Relaxed surfaces of Ir2GaGe2 (P-4c2)

Miller indices refer to the conventional cell with roughly a = 5.7 Å, c = 9.3 Å. A slab's termination, or an adsorbate's site, needn't be the most stable one. Unless it was free, the lattice is the bulk crystal's, which may come from another functional.

A (102) slab (12 Ga, 24 Ge and 24 Ir atoms), relaxed in r2SCAN with the first 26 atoms held:
60
Lattice="5.8145 0 0 0 14.911 0 0 0 25.0198" pbc="T T F"
Ge 4.6 1.886 10.273
Ge 1.214 9.341 10.273
Ge 2.005 6.26 10.581
Ge 3.81 13.716 10.581
Ga 0.99 3.609 10.799
Ga 4.824 11.065 10.799
Ge 1.214 0.478 11.403
Ge 4.6 7.934 11.403
Ir 2.907 2.114 11.999
Ir 0 5.842 11.999
Ir 2.907 9.569 11.999
Ir 0 13.297 11.999
Ge 3.81 4.366 12.101
Ge 2.005 11.822 12.101
Ir 0 2.866 12.937
Ir 2.907 6.55 12.882
Ir 0 10.322 12.937
Ir 2.907 14.005 12.882
Ga 4.824 0.619 13.199
Ga 0.99 8.074 13.199
Ge 1.214 4.806 13.913
Ge 4.6 12.262 13.913
Ge 2.005 1.726 14.22
Ge 3.81 9.181 14.22
Ga 4.824 6.53 14.439
Ga 0.99 13.985 14.439
Ga 4.57 0.987 7.474
Ge 1.625 4.609 7.473
Ga 1.245 8.443 7.474
Ge 4.189 12.065 7.473
Ir 2.78 6.557 8.391
Ir 3.034 14.012 8.391
Ge 2.019 1.344 8.473
Ir 0.117 2.878 8.474
Ge 3.795 8.799 8.473
Ir 5.698 10.334 8.474
Ga 4.865 5.138 8.819
Ga 0.949 12.594 8.819
Ir 2.948 3.578 9.384
Ir 5.757 7.4 9.391
Ir 2.867 11.033 9.384
Ir 0.058 14.856 9.391
Ge 4.615 3.411 15.067
Ge 1.2 10.866 15.067
Ir 0.007 1.224 15.579
Ir 5.807 8.68 15.579
Ir 2.884 5.082 15.687
Ir 2.93 12.537 15.687
Ge 1.909 7.243 16.271
Ge 3.905 14.699 16.271
Ir 2.984 2.073 16.407
Ir 5.735 5.625 16.442
Ir 2.83 9.529 16.407
Ir 0.08 13.08 16.442
Ga 1.027 3.464 16.811
Ga 4.787 10.919 16.811
Ge 1.279 0.187 17.512
Ge 4.536 7.643 17.512
Ge 4.056 4.068 17.73
Ge 1.758 11.523 17.73

A (102) slab (12 Ga, 24 Ge and 24 Ir atoms), relaxed in r2SCAN with the first 26 atoms held:
60
Lattice="5.8145 0 0 0 14.911 0 0 0 25.2381" pbc="T T F"
Ge 1.214 4.806 10.492
Ge 4.6 12.262 10.492
Ge 2.005 1.726 10.799
Ge 3.81 9.181 10.799
Ga 4.824 6.53 11.018
Ga 0.99 13.985 11.018
Ge 4.6 3.399 11.621
Ge 1.214 10.854 11.621
Ir 0 1.307 12.218
Ir 2.907 5.035 12.218
Ir 0 8.762 12.218
Ir 2.907 12.49 12.218
Ge 2.005 7.287 12.319
Ge 3.81 14.743 12.319
Ir 2.907 2.015 13.1
Ir 2.907 9.471 13.1
Ir 0 5.787 13.155
Ir 0 13.242 13.155
Ga 0.99 3.539 13.418
Ga 4.824 10.995 13.418
Ge 1.214 0.272 14.131
Ge 4.6 7.727 14.131
Ge 3.81 4.646 14.439
Ge 2.005 12.102 14.439
Ga 4.824 1.995 14.657
Ga 0.99 9.451 14.657
Ge 3.953 13.493 7.045
Ge 1.712 0.076 7.589
Ga 4.479 11.103 7.614
Ga 1.226 3.927 7.658
Ge 4.104 7.488 7.677
Ir 2.769 2.048 8.616
Ge 3.779 4.27 8.716
Ir 5.675 5.794 8.698
Ir 2.914 9.421 8.668
Ge 1.959 11.709 8.694
Ir 0.078 13.384 8.656
Ga 0.877 8.025 9.075
Ga 4.878 0.685 9.174
Ir 5.773 2.909 9.616
Ir 2.847 6.491 9.619
Ir 0.034 10.328 9.571
Ir 2.973 13.912 9.567
Ge 1.205 6.326 15.273
Ge 4.717 13.843 15.608
Ir 2.923 0.585 15.848
Ir 5.807 4.152 15.771
Ir 5.792 11.584 15.778
Ir 2.943 7.967 15.892
Ge 1.963 2.732 16.437
Ge 3.918 10.111 16.422
Ir 0.078 1.149 16.567
Ir 2.846 4.999 16.626
Ir 2.96 12.333 16.571
Ir 0.105 8.524 16.663
Ga 4.816 6.356 17.023
Ga 1.268 13.988 17.09
Ge 4.488 2.876 17.659
Ge 1.288 10.583 17.679
Ge 1.767 6.959 17.923

A (113) slab (20 Ga, 40 Ge and 40 Ir atoms), relaxed in r2SCAN with the first 33 atoms held:
100
Lattice="8.2229 0 0 4.1115 15.4675 0 0 0 26.4421" pbc="T T F"
Ge 8.782 6.123 10.961
Ge 3.552 1.047 11.067
Ir 6.167 1.396 11.163
Ge 6.388 13.587 11.166
Ge 5.947 8.511 11.271
Ga 8.223 10.972 11.277
Ir 4.111 14.542 11.501
Ir 10.279 12.22 11.84
Ir 4.111 9.855 12.122
Ir 2.056 7.491 12.404
Ir 4.111 5.169 12.742
Ga 8.223 8.739 12.967
Ge 5.947 11.199 12.972
Ir 2.056 2.847 13.08
Ge 6.388 6.124 13.078
Ge 7.664 3.196 13.176
Ge 8.782 13.588 13.282
Ga 1.4 0.482 13.362
Ir 4.111 0.482 13.362
Ga 6.823 0.482 13.362
Ge 4.67 2.844 13.442
Ge 3.552 13.236 13.548
Ge 10.499 10.308 13.646
Ir 6.167 13.585 13.644
Ge 1.835 5.232 13.752
Ga 4.111 7.693 13.758
Ir 8.223 11.263 13.982
Ir 6.167 8.941 14.32
Ir 8.223 6.576 14.603
Ir 6.167 4.212 14.885
Ir 8.223 1.89 15.223
Ga 4.111 5.46 15.447
Ge 10.058 7.921 15.453
Ir 8.239 1.013 7.798
Ge 4.358 4.626 7.818
Ge 6.619 11.952 7.838
Ge 1.878 2.52 7.934
Ge 5.959 1.344 7.973
Ge 7.835 9.377 8.001
Ir 10.396 14.202 7.981
Ir 4.121 11.691 8.094
Ga 4.679 14.084 8.056
Ga 8.137 15.105 8.171
Ge 7.877 4.006 8.295
Ga 9.711 7.09 8.293
Ir 10.377 9.438 8.262
Ge 9.927 11.797 8.297
Ga 6.589 7.164 8.371
Ge 4.584 9.31 8.42
Ir 4.074 6.954 8.469
Ir 4.077 2.442 9.035
Ir 2.029 4.824 8.953
Ir 6.201 15.426 9.508
Ir 8.186 12.948 9.598
Ir 6.172 10.644 9.947
Ge 8.411 1.344 10.189
Ir 8.243 8.508 10.433
Ge 10.146 14.432 10.354
Ga 5.68 3.764 10.479
Ga 4.13 12.086 10.47
Ge 3.511 6.303 10.648
Ge 10.505 9.452 10.612
Ir 6.203 6.16 10.697
Ga 2.703 3.602 10.899
Ir 8.233 3.72 10.893
Ge 2.274 2.84 15.643
Ge 3.692 0.096 15.686
Ir 10.294 15.15 15.651
Ir 4.107 12.77 15.849
Ga 6.935 12.851 15.797
Ge 4.66 10.362 15.95
Ir 10.305 10.284 16.034
Ge 6.387 7.005 16.112
Ge 7.634 10.099 16.074
Ge 4.563 15.103 16.142
Ga 8.247 4.416 16.245
Ga 9.809 12.694 16.218
Ir 4.124 7.942 16.289
Ge 6.037 2.107 16.395
Ir 2.08 5.83 16.85
Ir 4.035 3.494 17.18
Ir 2.11 0.935 17.336
Ir 8.241 14.054 17.634
Ir 6.112 11.665 17.716
Ge 8.664 7.16 18.327
Ir 8.154 9.552 18.292
Ge 10.454 15.172 18.349
Ga 10.671 9.307 18.381
Ge 3.766 12.661 18.432
Ge 5.781 4.688 18.469
Ir 6.244 7.04 18.466
Ga 5.582 9.39 18.469
Ga 4.133 1.201 18.616
Ga 8.713 2.26 18.577
Ir 8.213 4.743 18.626
Ge 5.946 14.2 18.598
Ge 3.704 7.089 18.729
Ir 6.288 2.307 18.763
Ge 2.438 4.41 18.92
Ge 8.386 11.914 18.879

A (112) slab (16 Ga, 32 Ge and 32 Ir atoms), relaxed in r2SCAN with the first 28 atoms held:
80
Lattice="8.2229 0 0 0 12.4387 0 0 0 26.6597" pbc="T T F"
Ge 1.835 1.047 11.222
Ge 4.67 11.084 11.395
Ir 0 2.534 11.787
Ga 1.4 8.753 11.787
Ir 4.111 8.753 11.787
Ga 6.823 8.753 11.787
Ge 4.67 6.423 12.18
Ge 1.835 4.021 12.352
Ir 6.167 0.273 12.535
Ge 7.664 6.131 12.511
Ir 2.056 6.493 12.535
Ga 4.111 1.608 12.838
Ge 6.388 3.282 13.191
Ir 4.111 4.285 13.33
Ir 0 10.504 13.33
Ge 2.276 11.507 13.468
Ga 0 0.742 13.822
Ir 2.056 2.077 14.124
Ir 6.167 8.296 14.124
Ge 3.552 8.658 14.149
Ge 5.947 10.768 14.307
Ge 0.559 8.366 14.48
Ir 0 6.035 14.872
Ga 2.711 6.035 14.872
Ga 5.512 6.035 14.872
Ir 4.111 12.255 14.872
Ge 0.559 3.705 15.265
Ge 5.947 1.303 15.437
Ga 7.983 6.059 7.52
Ir 8.189 3.514 7.572
Ge 2.084 4.774 7.58
Ge 5.797 3.731 7.741
Ge 3.708 1.237 7.903
Ge 0.457 1.196 8.249
Ir 6.232 1.355 8.15
Ir 1.945 7.296 8.156
Ge 0.27 8.965 8.585
Ga 2.474 11.396 8.559
Ga 5.572 11.475 8.667
Ir 4.155 5.162 8.794
Ge 5.96 6.852 8.79
Ir 8.146 11.346 8.751
Ge 3.652 8.889 9.191
Ir 2.112 2.708 9.342
Ir 6.128 9.233 9.547
Ga 0.049 4.355 9.851
Ge 2.455 6.236 10.173
Ir 4.145 0.834 10.393
Ge 6.352 1.949 10.407
Ir 8.198 7.043 10.36
Ga 4.086 3.49 10.618
Ge 7.68 11.316 11.037
Ir 2.115 11.046 11.122
Ir 6.168 4.756 11.153
Ir 6.227 3.742 15.538
Ir 2.056 10.032 15.507
Ge 3.568 3.473 15.623
Ga 8.198 11.299 16.042
Ge 2.24 0.401 16.252
Ir 0.034 1.516 16.266
Ir 4.086 7.746 16.299
Ge 6.566 8.553 16.487
Ga 4.161 10.434 16.809
Ir 2.016 5.556 17.112
Ir 6.224 12.081 17.318
Ge 7.763 5.9 17.469
Ir 4.034 3.443 17.908
Ge 1.849 7.936 17.87
Ir 0.044 9.627 17.865
Ga 1.461 3.314 17.993
Ga 6.586 3.393 18.101
Ge 4.382 5.824 18.075
Ge 4.568 1.154 18.411
Ir 2.12 0.995 18.51
Ir 6.056 7.493 18.504
Ge 7.819 1.113 18.756
Ge 1.685 11.058 18.918
Ga 3.872 8.729 19.14
Ge 6.195 10.015 19.079
Ir 4.078 11.275 19.087

A (110) slab (12 Ga, 24 Ge and 24 Ir atoms), relaxed in r2SCAN with the first 20 atoms held:
60
Lattice="8.2229 0 0 0 9.333 0 0 0 25.8133" pbc="T T F"
Ge 2.276 5.511 11.271
Ge 5.947 8.489 11.271
Ir 0 0 11.83
Ga 1.4 2.333 11.83
Ir 4.111 2.333 11.83
Ga 6.823 2.333 11.83
Ir 0 4.667 11.83
Ir 4.111 7 11.83
Ge 5.947 5.511 12.389
Ge 2.276 8.489 12.389
Ga 0 7 13.231
Ge 4.67 0.844 13.666
Ge 3.552 3.822 13.666
Ir 2.056 1.131 13.886
Ir 6.167 3.535 13.886
Ir 2.056 5.798 13.886
Ir 6.167 8.202 13.886
Ge 7.664 0.844 14.107
Ge 0.559 3.822 14.107
Ga 4.111 7 14.542
Ge 6.245 5.654 7.246
Ge 1.978 8.345 7.246
Ga 2.603 2.297 7.57
Ga 5.619 2.37 7.57
Ir 4.08 0.089 7.893
Ir 0 2.333 7.915
Ir 4.143 4.578 7.893
Ir 0 7 7.927
Ge 1.834 5.315 7.963
Ge 6.389 8.685 7.963
Ga 4.111 7 8.917
Ge 0.388 0.634 9.427
Ge 7.835 4.032 9.427
Ir 6.087 1.096 9.838
Ir 2.136 3.571 9.838
Ir 6.164 5.799 9.877
Ir 2.059 8.201 9.877
Ge 3.452 0.922 10.008
Ge 4.771 3.744 10.008
Ga 0 7 10.433
Ge 6.472 5.378 15.468
Ge 1.751 8.621 15.468
Ir 0 7 15.829
Ir 0 2.333 15.857
Ir 4.093 4.684 15.873
Ir 4.13 9.316 15.873
Ga 2.762 2.231 16.011
Ga 5.461 2.436 16.011
Ge 1.838 5.613 16.714
Ge 6.385 8.387 16.714
Ga 4.111 7 17.566
Ir 6.363 1.211 17.818
Ir 1.86 3.456 17.818
Ir 6.19 5.714 17.822
Ir 2.033 8.286 17.822
Ge 0.645 1.075 17.981
Ge 7.578 3.592 17.981
Ge 4.037 0.435 18.439
Ge 4.186 4.232 18.439
Ga 0 7 18.601
